Relaxed structures from a DFT study of P substituting for Si at the coincidence interface of tetragonal WSi2(110) with Ti-terminated TiN(111)

They can include metastable forms and reference structures, such as a clean host or a free molecule. Learned potentials proposed many of the starting structures, and made any amorphous part.

A periodic cell (PSi53W27), relaxed in r2SCAN:
81
Lattice="9.6348 0 0 0 9.6348 0 4.8174 4.8174 11.7056" pbc="T T T"
W 3.208 0.001 0.003
W 6.424 0.001 0.003
W 3.21 3.213 0.001
W 6.421 3.213 0.001
W 9.633 3.211 0.003
W 3.21 6.424 0.001
W 6.421 6.424 0.001
W 9.633 6.427 0.003
W 9.633 9.636 0.024
Si 1.622 1.625 1.28
Si 4.816 1.61 1.288
Si 8.009 1.625 1.28
Si 1.607 4.819 1.288
Si 4.816 4.819 1.289
Si 8.024 4.819 1.288
Si 1.622 8.013 1.28
Si 4.816 8.028 1.288
Si 8.009 8.013 1.28
Si 3.211 3.214 2.616
Si 6.421 3.214 2.616
Si 9.633 3.225 2.611
Si 3.211 6.424 2.616
Si 6.421 6.424 2.616
Si 9.633 6.412 2.611
Si 3.222 9.636 2.611
Si 6.409 9.636 2.611
P 9.633 9.636 2.644
W 4.816 1.609 3.903
W 1.606 4.819 3.903
W 4.816 4.819 3.903
W 8.025 4.819 3.903
W 4.816 8.028 3.903
W 8.047 8.05 3.886
W 11.22 8.05 3.886
W 8.047 11.222 3.886
W 11.22 11.223 3.886
Si 3.212 3.215 5.193
Si 6.42 3.215 5.193
Si 9.633 3.213 5.189
Si 3.212 6.423 5.193
Si 6.419 6.423 5.193
Si 9.633 6.425 5.189
Si 3.21 9.636 5.189
Si 6.421 9.636 5.189
Si 9.633 9.636 5.238
Si 4.816 4.819 6.516
Si 8.027 4.819 6.516
Si 11.239 4.819 6.516
Si 4.816 8.03 6.516
Si 8.025 8.027 6.517
Si 11.242 8.027 6.517
Si 4.816 11.242 6.516
Si 8.024 11.245 6.517
Si 11.242 11.245 6.517
W 6.421 3.213 7.804
W 9.633 3.213 7.802
W 12.845 3.213 7.804
W 6.422 6.425 7.804
W 9.633 6.425 7.802
W 12.845 6.425 7.804
W 3.21 9.636 7.802
W 6.422 9.636 7.802
W 9.633 9.636 7.811
Si 4.816 4.819 9.1
Si 8.027 4.819 9.093
Si 11.239 4.819 9.093
Si 4.816 8.03 9.093
Si 8.027 8.03 9.094
Si 11.24 8.03 9.094
Si 4.816 11.242 9.093
Si 8.026 11.243 9.094
Si 11.24 11.243 9.094
Si 6.418 6.422 10.417
Si 9.633 6.425 10.415
Si 12.848 6.421 10.418
Si 6.422 9.636 10.415
Si 9.633 9.636 10.417
Si 12.844 9.636 10.415
Si 9.633 12.847 10.415
Si 6.418 12.851 10.417
Si 12.848 12.851 10.418

A periodic cell (N27PSi47Ti36W24), relaxed in r2SCAN with the first 30 atoms held:
135
Lattice="9.0291 0 0 4.4596 7.8509 0 1.1133 0.648 23.2139" pbc="T T T"
N 1.393 0.815 18.825
N 4.409 0.815 18.827
N 7.416 0.819 18.832
N 2.883 3.438 18.827
N 5.902 3.44 18.822
N 8.902 3.415 18.766
N 4.371 6.05 18.832
N 7.362 6.061 18.766
N 10.405 6.061 18.758
Ti 8.887 5.177 19.726
Ti 10.403 2.574 19.937
Ti 7.372 7.781 19.937
Ti 4.415 2.574 20.029
Ti 7.415 2.587 19.98
Ti 5.908 5.177 19.98
Ti 11.872 5.18 19.973
Ti 10.364 7.771 19.973
Ti 13.375 7.789 20.056
Si 8.938 2.495 22.19
Si 11.162 3.832 22.215
Si 6.611 3.853 22.22
Si 6.58 6.546 22.19
Si 11.195 6.52 22.194
Si 8.841 7.819 22.215
W 6.651 1.257 22.339
W 4.374 5.169 22.339
W 8.888 5.178 22.281
W 2.152 1.257 22.361
Si 4.374 2.55 22.499
Si 13.404 7.806 22.52
Si 6.668 1.261 1.335
W 8.916 2.57 1.347
Si 6.661 3.88 1.296
Si 11.165 3.877 1.337
Si 4.387 5.18 1.336
Si 8.893 5.178 1.29
W 6.635 6.488 1.347
Si 8.883 7.798 1.337
Si 2.14 1.249 1.394
W 4.418 2.575 1.374
W 11.134 6.483 1.377
Si 13.416 7.812 1.401
W 1.034 0.604 3.639
W 5.547 0.603 3.628
Si 3.297 1.921 3.635
Si 7.802 1.923 3.616
Si 5.525 3.217 3.632
Si 10.029 3.219 3.615
W 3.262 4.528 3.628
W 7.775 4.527 3.622
Si 5.524 5.837 3.616
Si 10.023 5.836 3.625
Si 7.751 7.133 3.615
Si 12.261 7.138 3.626
Si 2.158 1.257 5.891
Si 6.659 1.255 5.901
W 4.408 2.567 5.909
W 8.918 2.567 5.9
Si 6.658 3.876 5.887
Si 11.183 3.876 5.901
Si 4.379 5.171 5.901
Si 8.883 5.171 5.884
W 6.636 6.488 5.9
W 11.148 6.49 5.884
Si 8.893 7.81 5.901
Si 13.409 7.806 5.891
W 1.044 0.608 8.148
Si 10.039 5.844 8.111
Si 12.254 7.133 8.115
W 5.549 0.603 8.175
Si 3.287 1.914 8.227
Si 7.794 1.918 8.185
Si 5.52 3.213 8.22
Si 10.054 3.208 8.17
W 3.264 4.528 8.176
W 7.783 4.531 8.191
Si 5.517 5.831 8.185
Si 7.754 7.159 8.169
Si 13.373 7.783 10.212
P 8.911 5.187 10.271
W 4.397 2.559 10.448
W 8.917 2.599 10.387
W 6.663 6.471 10.387
W 11.114 6.469 10.364
Si 2.081 1.213 10.546
Si 6.632 3.862 10.52
Si 11.183 3.89 10.52
Si 8.905 7.803 10.519
Si 6.72 1.185 10.551
Si 4.349 5.256 10.55
Ti 8.864 5.164 12.669
Ti 13.403 7.806 12.668
Ti 7.382 2.567 12.759
Ti 10.444 2.565 12.764
Ti 5.874 5.158 12.759
Ti 11.911 5.168 12.796
Ti 7.386 7.821 12.764
Ti 10.372 7.812 12.795
Ti 4.4 2.567 13.005
N 8.918 1.693 13.899
N 7.39 4.305 13.914
N 10.398 4.31 13.907
N 5.872 6.925 13.899
N 8.88 6.919 13.907
N 11.895 6.928 13.904
N 2.881 1.681 13.974
N 5.926 1.682 13.965
N 4.386 4.33 13.965
Ti 1.403 0.821 15.12
Ti 7.414 0.817 15.128
Ti 8.906 3.44 15.071
Ti 4.367 6.049 15.128
Ti 10.384 6.049 15.083
Ti 7.386 6.052 15.071
Ti 4.404 0.803 15.161
Ti 2.869 3.439 15.162
Ti 5.91 3.445 15.162
N 8.888 5.178 16.324
N 7.414 2.549 16.364
N 10.406 2.548 16.364
N 4.4 2.566 16.407
N 5.874 5.195 16.365
N 11.911 5.196 16.365
N 7.351 7.797 16.364
N 10.396 7.797 16.365
N 13.388 7.797 16.367
Ti 2.905 1.695 17.648
Ti 8.919 1.694 17.605
Ti 7.375 4.297 17.57
Ti 10.421 4.303 17.57
Ti 5.873 6.925 17.605
Ti 8.884 6.944 17.57
Ti 11.885 6.922 17.613
Ti 5.902 1.69 17.661
Ti 4.382 4.304 17.661

A periodic cell (N27PSi47Ti36W24), relaxed in r2SCAN with the first 30 atoms held:
135
Lattice="9.0291 0 0 4.4596 7.8509 0 1.1133 0.648 23.2139" pbc="T T T"
N 1.393 0.815 18.825
N 4.409 0.815 18.827
N 7.416 0.819 18.832
N 2.883 3.438 18.827
N 5.902 3.44 18.822
N 8.902 3.415 18.766
N 4.371 6.05 18.832
N 7.362 6.061 18.766
N 10.405 6.061 18.758
Ti 8.887 5.177 19.726
Ti 10.403 2.574 19.937
Ti 7.372 7.781 19.937
Ti 4.415 2.574 20.029
Ti 7.415 2.587 19.98
Ti 5.908 5.177 19.98
Ti 11.872 5.18 19.973
Ti 10.364 7.771 19.973
Ti 13.375 7.789 20.056
Si 8.938 2.495 22.19
Si 11.162 3.832 22.215
Si 6.611 3.853 22.22
Si 6.58 6.546 22.19
Si 11.195 6.52 22.194
Si 8.841 7.819 22.215
W 6.651 1.257 22.339
W 4.374 5.169 22.339
W 8.888 5.178 22.281
W 2.152 1.257 22.361
Si 4.374 2.55 22.499
Si 13.404 7.806 22.52
Si 6.666 1.26 1.336
W 8.913 2.569 1.347
Si 6.658 3.879 1.295
Si 11.163 3.876 1.336
Si 4.385 5.179 1.336
Si 8.89 5.178 1.29
W 6.633 6.487 1.347
Si 8.881 7.798 1.337
Si 2.138 1.248 1.395
W 4.415 2.574 1.374
W 11.132 6.483 1.376
Si 13.414 7.811 1.401
W 1.03 0.603 3.639
W 5.542 0.601 3.627
Si 3.292 1.919 3.637
Si 7.798 1.922 3.617
Si 5.52 3.216 3.63
Si 10.025 3.217 3.613
W 3.258 4.527 3.628
W 7.771 4.526 3.622
Si 5.52 5.836 3.617
Si 10.019 5.835 3.624
Si 7.746 7.132 3.613
Si 12.257 7.137 3.628
Si 2.151 1.254 5.894
Si 6.651 1.252 5.899
W 4.399 2.563 5.909
W 8.917 2.558 5.9
Si 6.652 3.874 5.884
Si 11.174 3.874 5.902
Si 4.371 5.168 5.899
Si 8.879 5.17 5.883
W 6.627 6.494 5.9
W 11.141 6.487 5.885
Si 8.885 7.807 5.902
Si 13.406 7.805 5.893
W 7.759 4.518 8.15
Si 10.033 5.842 8.122
Si 12.248 7.131 8.108
W 1.019 0.596 8.193
W 5.54 0.6 8.175
Si 3.282 1.913 8.223
Si 7.778 1.921 8.169
Si 5.515 3.212 8.221
Si 10.037 3.211 8.184
W 3.256 4.524 8.175
Si 5.51 5.818 8.169
Si 7.747 7.145 8.184
Si 8.917 5.192 10.237
P 13.379 7.789 10.254
W 8.913 2.545 10.386
W 4.405 2.565 10.446
W 6.613 6.496 10.386
W 11.159 6.497 10.363
Si 6.68 1.216 10.537
Si 2.143 1.25 10.539
Si 6.688 3.895 10.518
Si 11.147 3.919 10.526
Si 4.355 5.209 10.537
Si 8.911 7.759 10.525
Ti 13.409 7.81 12.649
Ti 8.874 5.171 12.701
Ti 7.383 2.564 12.758
Ti 10.448 2.563 12.765
Ti 5.872 5.162 12.758
Ti 11.92 5.173 12.796
Ti 7.386 7.827 12.764
Ti 10.38 7.819 12.795
Ti 4.402 2.569 13.002
N 8.92 1.692 13.899
N 7.389 4.306 13.912
N 10.407 4.31 13.909
N 5.872 6.928 13.9
N 8.883 6.928 13.909
N 11.903 6.934 13.906
N 2.885 1.684 13.974
N 5.927 1.685 13.966
N 4.389 4.331 13.966
Ti 1.404 0.822 15.115
Ti 7.418 0.818 15.126
Ti 8.908 3.443 15.072
Ti 10.385 6.05 15.084
Ti 4.37 6.053 15.126
Ti 7.389 6.053 15.072
Ti 4.406 0.802 15.16
Ti 2.87 3.442 15.161
Ti 5.915 3.448 15.161
N 8.89 5.179 16.324
N 7.415 2.55 16.365
N 10.408 2.549 16.364
N 4.401 2.566 16.407
N 5.875 5.196 16.365
N 11.912 5.197 16.365
N 7.353 7.798 16.364
N 10.398 7.798 16.365
N 13.39 7.798 16.368
Ti 2.906 1.696 17.649
Ti 8.92 1.695 17.604
Ti 7.375 4.297 17.571
Ti 10.422 4.303 17.571
Ti 5.874 6.926 17.604
Ti 8.885 6.944 17.571
Ti 11.885 6.922 17.613
Ti 5.903 1.691 17.661
Ti 4.382 4.304 17.661

A periodic cell (N27PSi47Ti36W24), relaxed in r2SCAN with the first 30 atoms held:
135
Lattice="9.0291 0 0 4.4596 7.8509 0 1.1133 0.648 23.2139" pbc="T T T"
N 1.393 0.815 18.825
N 4.409 0.815 18.827
N 7.416 0.819 18.832
N 2.883 3.438 18.827
N 5.902 3.44 18.822
N 8.902 3.415 18.766
N 4.371 6.05 18.832
N 7.362 6.061 18.766
N 10.405 6.061 18.758
Ti 8.887 5.177 19.726
Ti 10.403 2.574 19.937
Ti 7.372 7.781 19.937
Ti 4.415 2.574 20.029
Ti 7.415 2.587 19.98
Ti 5.908 5.177 19.98
Ti 11.872 5.18 19.973
Ti 10.364 7.771 19.973
Ti 13.375 7.789 20.056
Si 8.938 2.495 22.19
Si 11.162 3.832 22.215
Si 6.611 3.853 22.22
Si 6.58 6.546 22.19
Si 11.195 6.52 22.194
Si 8.841 7.819 22.215
W 6.651 1.257 22.339
W 4.374 5.169 22.339
W 8.888 5.178 22.281
W 2.152 1.257 22.361
Si 4.374 2.55 22.499
Si 13.404 7.806 22.52
Si 6.668 1.254 1.336
W 8.916 2.563 1.346
Si 6.661 3.873 1.295
Si 11.166 3.87 1.337
Si 4.387 5.173 1.335
Si 8.893 5.172 1.291
W 6.635 6.481 1.346
Si 8.883 7.791 1.336
Si 2.141 1.242 1.394
W 4.418 2.567 1.374
W 11.134 6.477 1.376
Si 13.416 7.805 1.401
W 1.034 0.591 3.636
W 5.548 0.589 3.628
Si 3.297 1.908 3.635
Si 7.803 1.911 3.617
Si 5.525 3.205 3.631
Si 10.029 3.206 3.614
W 3.262 4.516 3.628
W 7.775 4.514 3.62
Si 5.524 5.824 3.613
Si 10.024 5.823 3.624
Si 7.75 7.12 3.614
Si 12.261 7.125 3.627
Si 2.158 1.239 5.89
Si 6.658 1.237 5.902
W 4.406 2.55 5.905
W 8.921 2.547 5.9
Si 6.657 3.858 5.887
Si 11.183 3.857 5.902
Si 4.38 5.151 5.903
Si 8.884 5.153 5.881
W 6.634 6.473 5.895
W 11.149 6.468 5.888
Si 8.894 7.793 5.898
Si 13.409 7.787 5.889
W 1.047 0.584 8.144
Si 10.039 5.813 8.121
Si 7.75 7.12 8.146
Si 12.252 7.111 8.115
W 5.54 0.574 8.18
Si 3.285 1.892 8.215
Si 7.793 1.892 8.182
Si 5.521 3.184 8.226
Si 10.046 3.195 8.181
W 3.273 4.498 8.197
W 7.761 4.499 8.152
Si 5.515 5.807 8.19
Si 8.926 5.137 10.248
Si 13.384 7.753 10.214
W 4.412 2.461 10.447
W 8.923 2.552 10.389
W 6.67 6.472 10.393
W 11.107 6.479 10.358
Si 2.066 1.214 10.539
Si 6.758 1.194 10.544
Si 6.671 3.864 10.524
Si 11.178 3.888 10.531
P 8.933 7.737 10.545
Si 4.356 5.231 10.559
Ti 8.873 5.157 12.72
Ti 7.41 7.838 12.737
Ti 13.405 7.825 12.676
Ti 7.382 2.571 12.768
Ti 10.451 2.568 12.773
Ti 5.876 5.178 12.758
Ti 11.911 5.195 12.801
Ti 10.348 7.839 12.771
Ti 4.398 2.599 13.003
N 8.919 1.702 13.904
N 7.385 4.311 13.92
N 10.407 4.316 13.914
N 5.88 6.939 13.895
N 8.88 6.93 13.902
N 11.89 6.946 13.901
N 2.887 1.694 13.972
N 5.92 1.697 13.965
N 4.386 4.353 13.966
Ti 1.407 0.827 15.117
Ti 7.41 0.823 15.125
Ti 8.908 3.444 15.081
Ti 4.369 6.06 15.131
Ti 7.387 6.062 15.072
Ti 10.384 6.059 15.085
Ti 4.403 0.811 15.154
Ti 2.868 3.458 15.164
Ti 5.911 3.462 15.163
N 8.889 5.185 16.327
N 4.4 2.571 16.407
N 7.412 2.553 16.366
N 10.409 2.552 16.366
N 5.873 5.203 16.367
N 11.912 5.204 16.367
N 7.353 7.803 16.364
N 10.394 7.805 16.364
N 13.388 7.806 16.365
Ti 2.905 1.699 17.648
Ti 8.919 1.696 17.606
Ti 7.375 4.3 17.572
Ti 10.421 4.306 17.572
Ti 5.874 6.928 17.604
Ti 8.884 6.948 17.57
Ti 11.885 6.924 17.612
Ti 5.902 1.693 17.661
Ti 4.381 4.306 17.662

A periodic cell (N27PSi47Ti36W24), relaxed in r2SCAN with the first 30 atoms held:
135
Lattice="9.0291 0 0 4.4596 7.8509 0 1.1133 0.648 23.2139" pbc="T T T"
N 1.393 0.815 18.825
N 4.409 0.815 18.827
N 7.416 0.819 18.832
N 2.883 3.438 18.827
N 5.902 3.44 18.822
N 8.902 3.415 18.766
N 4.371 6.05 18.832
N 7.362 6.061 18.766
N 10.405 6.061 18.758
Ti 8.887 5.177 19.726
Ti 10.403 2.574 19.937
Ti 7.372 7.781 19.937
Ti 4.415 2.574 20.029
Ti 7.415 2.587 19.98
Ti 5.908 5.177 19.98
Ti 11.872 5.18 19.973
Ti 10.364 7.771 19.973
Ti 13.375 7.789 20.056
Si 8.938 2.495 22.19
Si 11.162 3.832 22.215
Si 6.611 3.853 22.22
Si 6.58 6.546 22.19
Si 11.195 6.52 22.194
Si 8.841 7.819 22.215
W 6.651 1.257 22.339
W 4.374 5.169 22.339
W 8.888 5.178 22.281
W 2.152 1.257 22.361
Si 4.374 2.55 22.499
Si 13.404 7.806 22.52
Si 6.67 1.259 1.335
W 8.918 2.568 1.346
Si 6.662 3.878 1.295
Si 11.168 3.875 1.336
Si 4.389 5.178 1.336
Si 8.894 5.177 1.29
W 6.637 6.486 1.346
Si 8.884 7.796 1.336
Si 2.142 1.246 1.394
W 4.42 2.572 1.374
W 11.136 6.482 1.376
Si 13.418 7.81 1.401
W 1.038 0.6 3.637
W 5.55 0.598 3.628
Si 3.3 1.917 3.635
Si 7.807 1.92 3.616
Si 5.528 3.213 3.63
Si 10.034 3.215 3.611
W 3.265 4.525 3.628
W 7.779 4.524 3.619
Si 5.528 5.833 3.616
Si 10.027 5.832 3.624
Si 7.754 7.13 3.614
Si 12.265 7.134 3.627
Si 6.66 1.248 5.895
Si 2.164 1.252 5.894
W 4.411 2.562 5.905
W 8.926 2.558 5.895
Si 6.663 3.871 5.883
Si 11.188 3.869 5.906
Si 4.384 5.164 5.9
Si 8.892 5.166 5.88
W 6.639 6.485 5.899
W 11.155 6.481 5.888
Si 8.897 7.804 5.905
Si 13.416 7.8 5.889
W 1.053 0.607 8.15
Si 7.806 1.912 8.145
W 7.775 4.51 8.147
Si 10.049 5.838 8.123
Si 12.268 7.123 8.114
W 5.56 0.598 8.179
Si 3.301 1.904 8.23
Si 5.53 3.208 8.213
Si 10.054 3.207 8.19
W 3.272 4.51 8.196
Si 5.52 5.824 8.181
Si 7.765 7.139 8.179
Si 8.933 5.175 10.238
Si 13.408 7.76 10.224
W 4.466 2.519 10.448
W 8.904 2.542 10.393
W 6.645 6.474 10.389
W 11.15 6.517 10.359
Si 2.109 1.218 10.548
Si 6.691 3.915 10.51
Si 11.169 3.901 10.536
Si 8.881 7.738 10.511
P 6.723 1.166 10.588
Si 4.355 5.229 10.552
Ti 7.37 2.556 12.737
Ti 8.864 5.171 12.706
Ti 13.412 7.801 12.689
Ti 10.433 2.562 12.765
Ti 5.87 5.156 12.761
Ti 11.907 5.183 12.802
Ti 7.386 7.824 12.768
Ti 10.37 7.834 12.776
Ti 4.377 2.582 13.005
N 8.911 1.695 13.902
N 7.383 4.301 13.911
N 10.398 4.31 13.91
N 5.872 6.925 13.901
N 8.88 6.932 13.907
N 11.891 6.936 13.907
N 2.873 1.684 13.976
N 5.914 1.691 13.953
N 4.378 4.338 13.968
Ti 1.401 0.823 15.123
Ti 7.408 0.82 15.126
Ti 8.899 3.441 15.07
Ti 4.367 6.051 15.133
Ti 7.382 6.056 15.074
Ti 10.379 6.056 15.081
Ti 4.399 0.804 15.158
Ti 2.862 3.445 15.164
Ti 5.908 3.451 15.158
N 8.886 5.18 16.325
N 10.403 2.55 16.366
N 4.397 2.567 16.407
N 7.41 2.55 16.364
N 5.873 5.196 16.366
N 11.907 5.199 16.367
N 7.35 7.798 16.366
N 10.393 7.8 16.364
N 13.384 7.8 16.368
Ti 2.905 1.696 17.648
Ti 8.918 1.695 17.605
Ti 7.373 4.297 17.57
Ti 10.421 4.303 17.571
Ti 5.872 6.926 17.606
Ti 8.884 6.945 17.569
Ti 11.883 6.923 17.614
Ti 5.901 1.692 17.66
Ti 4.381 4.304 17.661

A periodic cell (N27PSi47Ti36W24), relaxed in r2SCAN with the first 30 atoms held:
135
Lattice="9.0291 0 0 4.4596 7.8509 0 1.1133 0.648 23.2139" pbc="T T T"
N 1.393 0.815 18.825
N 4.409 0.815 18.827
N 7.416 0.819 18.832
N 2.883 3.438 18.827
N 5.902 3.44 18.822
N 8.902 3.415 18.766
N 4.371 6.05 18.832
N 7.362 6.061 18.766
N 10.405 6.061 18.758
Ti 8.887 5.177 19.726
Ti 10.403 2.574 19.937
Ti 7.372 7.781 19.937
Ti 4.415 2.574 20.029
Ti 7.415 2.587 19.98
Ti 5.908 5.177 19.98
Ti 11.872 5.18 19.973
Ti 10.364 7.771 19.973
Ti 13.375 7.789 20.056
Si 8.938 2.495 22.19
Si 11.162 3.832 22.215
Si 6.611 3.853 22.22
Si 6.58 6.546 22.19
Si 11.195 6.52 22.194
Si 8.841 7.819 22.215
W 6.651 1.257 22.339
W 4.374 5.169 22.339
W 8.888 5.178 22.281
W 2.152 1.257 22.361
Si 4.374 2.55 22.499
Si 13.404 7.806 22.52
Si 6.67 1.262 1.335
W 8.918 2.571 1.347
Si 6.662 3.881 1.294
Si 11.167 3.878 1.337
Si 4.389 5.181 1.335
Si 8.894 5.18 1.29
W 6.637 6.489 1.347
Si 8.885 7.8 1.337
Si 2.142 1.25 1.393
W 4.42 2.576 1.373
W 11.136 6.485 1.377
Si 13.418 7.813 1.401
W 1.037 0.607 3.639
W 5.55 0.605 3.627
Si 3.299 1.924 3.632
Si 7.806 1.927 3.616
Si 5.528 3.221 3.63
Si 10.032 3.222 3.613
W 3.264 4.533 3.627
W 7.779 4.532 3.621
Si 5.528 5.841 3.616
Si 10.027 5.84 3.625
Si 7.753 7.138 3.613
Si 12.264 7.142 3.627
Si 2.163 1.263 5.895
Si 6.662 1.261 5.897
W 4.411 2.572 5.901
W 8.925 2.571 5.899
Si 6.666 3.884 5.882
Si 11.186 3.879 5.903
Si 4.382 5.177 5.897
Si 8.889 5.178 5.883
W 6.64 6.497 5.899
W 11.152 6.496 5.89
Si 8.894 7.818 5.903
Si 13.414 7.813 5.892
Si 10.047 5.853 8.122
Si 12.261 7.141 8.12
W 1.057 0.621 8.158
W 5.548 0.618 8.178
Si 3.294 1.923 8.237
Si 7.8 1.917 8.175
Si 5.519 3.218 8.172
Si 10.048 3.227 8.183
W 3.273 4.527 8.178
W 7.76 4.522 8.169
Si 5.515 5.843 8.175
Si 7.764 7.151 8.183
Si 8.96 5.221 10.243
Si 13.391 7.8 10.219
W 4.46 2.601 10.448
W 8.9 2.601 10.388
W 6.653 6.463 10.388
W 11.151 6.496 10.363
Si 6.726 1.171 10.544
P 6.702 3.906 10.543
Si 11.178 3.91 10.528
Si 4.336 5.278 10.544
Si 8.915 7.797 10.528
Si 2.105 1.231 10.553
Ti 7.357 2.577 12.738
Ti 5.87 5.133 12.737
Ti 8.883 5.176 12.717
Ti 13.391 7.801 12.678
Ti 10.429 2.56 12.766
Ti 11.913 5.167 12.803
Ti 7.372 7.812 12.765
Ti 10.371 7.816 12.802
Ti 4.382 2.557 13.004
N 8.908 1.694 13.896
N 7.387 4.305 13.906
N 10.402 4.305 13.914
N 5.868 6.917 13.896
N 8.876 6.927 13.914
N 11.891 6.927 13.91
N 2.868 1.674 13.972
N 5.918 1.682 13.964
N 4.381 4.324 13.964
Ti 1.397 0.819 15.122
Ti 7.412 0.822 15.127
Ti 8.902 3.437 15.074
Ti 4.37 6.046 15.127
Ti 10.383 6.049 15.091
Ti 7.381 6.051 15.073
Ti 4.396 0.797 15.162
Ti 2.86 3.437 15.163
Ti 5.908 3.445 15.155
N 8.885 5.177 16.326
N 7.41 2.549 16.364
N 10.402 2.545 16.366
N 4.397 2.564 16.407
N 5.871 5.192 16.365
N 11.91 5.193 16.367
N 7.347 7.796 16.366
N 10.393 7.798 16.367
N 13.384 7.795 16.366
Ti 2.904 1.695 17.649
Ti 8.918 1.693 17.605
Ti 7.372 4.295 17.569
Ti 10.42 4.301 17.572
Ti 5.871 6.925 17.605
Ti 8.882 6.943 17.572
Ti 11.884 6.921 17.614
Ti 5.901 1.69 17.66
Ti 4.38 4.303 17.661

A periodic cell (N27PSi47Ti36W24), relaxed in r2SCAN with the first 30 atoms held:
135
Lattice="9.0291 0 0 4.4596 7.8509 0 1.1133 0.648 23.2139" pbc="T T T"
N 1.393 0.815 18.825
N 4.409 0.815 18.827
N 7.416 0.819 18.832
N 2.883 3.438 18.827
N 5.902 3.44 18.822
N 8.902 3.415 18.766
N 4.371 6.05 18.832
N 7.362 6.061 18.766
N 10.405 6.061 18.758
Ti 8.887 5.177 19.726
Ti 10.403 2.574 19.937
Ti 7.372 7.781 19.937
Ti 4.415 2.574 20.029
Ti 7.415 2.587 19.98
Ti 5.908 5.177 19.98
Ti 11.872 5.18 19.973
Ti 10.364 7.771 19.973
Ti 13.375 7.789 20.056
Si 8.938 2.495 22.19
Si 11.162 3.832 22.215
Si 6.611 3.853 22.22
Si 6.58 6.546 22.19
Si 11.195 6.52 22.194
Si 8.841 7.819 22.215
W 6.651 1.257 22.339
W 4.374 5.169 22.339
W 8.888 5.178 22.281
W 2.152 1.257 22.361
Si 4.374 2.55 22.499
Si 13.404 7.806 22.52
Si 6.664 1.26 1.336
W 8.912 2.569 1.346
Si 6.657 3.879 1.294
Si 11.161 3.876 1.336
Si 4.383 5.179 1.336
Si 8.889 5.178 1.291
W 6.631 6.487 1.347
Si 8.879 7.798 1.336
Si 2.136 1.248 1.393
W 4.414 2.574 1.374
W 11.13 6.483 1.376
Si 13.412 7.811 1.401
W 1.026 0.602 3.638
W 5.54 0.6 3.627
Si 3.289 1.92 3.635
Si 7.795 1.922 3.616
Si 5.518 3.217 3.628
Si 10.021 3.217 3.614
W 3.254 4.528 3.627
W 7.768 4.526 3.621
Si 5.517 5.836 3.616
Si 10.016 5.835 3.623
Si 7.743 7.132 3.614
Si 12.253 7.137 3.627
Si 2.143 1.253 5.889
Si 6.646 1.255 5.9
W 4.395 2.563 5.902
W 8.909 2.562 5.899
Si 6.646 3.874 5.888
Si 11.171 3.874 5.9
Si 4.37 5.167 5.9
Si 8.873 5.17 5.883
W 6.623 6.488 5.899
W 11.136 6.487 5.889
Si 8.881 7.808 5.9
Si 13.4 7.804 5.892
Si 10.025 5.84 8.127
Si 12.238 7.128 8.113
W 1.041 0.611 8.163
W 5.53 0.608 8.177
Si 3.283 1.916 8.178
Si 7.784 1.909 8.184
Si 5.507 3.211 8.232
Si 10.031 3.217 8.175
W 3.256 4.516 8.178
W 7.746 4.514 8.161
Si 5.5 5.833 8.183
Si 7.747 7.142 8.174
Si 8.898 5.184 10.244
Si 13.33 7.763 10.216
W 4.349 2.536 10.449
W 8.93 2.547 10.389
W 6.62 6.515 10.389
W 11.124 6.479 10.362
Si 6.662 3.882 10.526
Si 11.138 3.941 10.517
Si 8.923 7.746 10.516
P 2.071 1.21 10.581
Si 6.69 1.2 10.552
Si 4.343 5.231 10.551
Ti 10.457 2.555 12.747
Ti 8.88 5.174 12.709
Ti 7.383 7.84 12.746
Ti 13.395 7.802 12.685
Ti 7.392 2.567 12.759
Ti 5.878 5.169 12.759
Ti 11.916 5.168 12.799
Ti 10.373 7.818 12.799
Ti 4.418 2.579 13.005
N 8.922 1.695 13.9
N 7.392 4.308 13.915
N 10.409 4.305 13.908
N 5.876 6.929 13.901
N 8.88 6.933 13.908
N 11.898 6.931 13.906
N 2.892 1.688 13.964
N 5.935 1.686 13.967
N 4.392 4.337 13.967
Ti 1.406 0.824 15.119
Ti 7.417 0.82 15.13
Ti 8.913 3.44 15.07
Ti 4.37 6.051 15.131
Ti 7.39 6.06 15.071
Ti 10.388 6.052 15.086
Ti 4.409 0.803 15.159
Ti 2.872 3.445 15.159
Ti 5.916 3.45 15.163
N 8.89 5.18 16.325
N 10.409 2.549 16.364
N 4.403 2.567 16.407
N 7.417 2.551 16.366
N 5.877 5.197 16.367
N 11.912 5.197 16.367
N 7.354 7.8 16.364
N 10.398 7.799 16.366
N 13.392 7.8 16.368
Ti 2.907 1.696 17.647
Ti 8.921 1.695 17.605
Ti 7.375 4.297 17.571
Ti 10.422 4.303 17.57
Ti 5.874 6.927 17.605
Ti 8.884 6.945 17.57
Ti 11.886 6.923 17.614
Ti 5.902 1.691 17.661
Ti 4.382 4.304 17.662
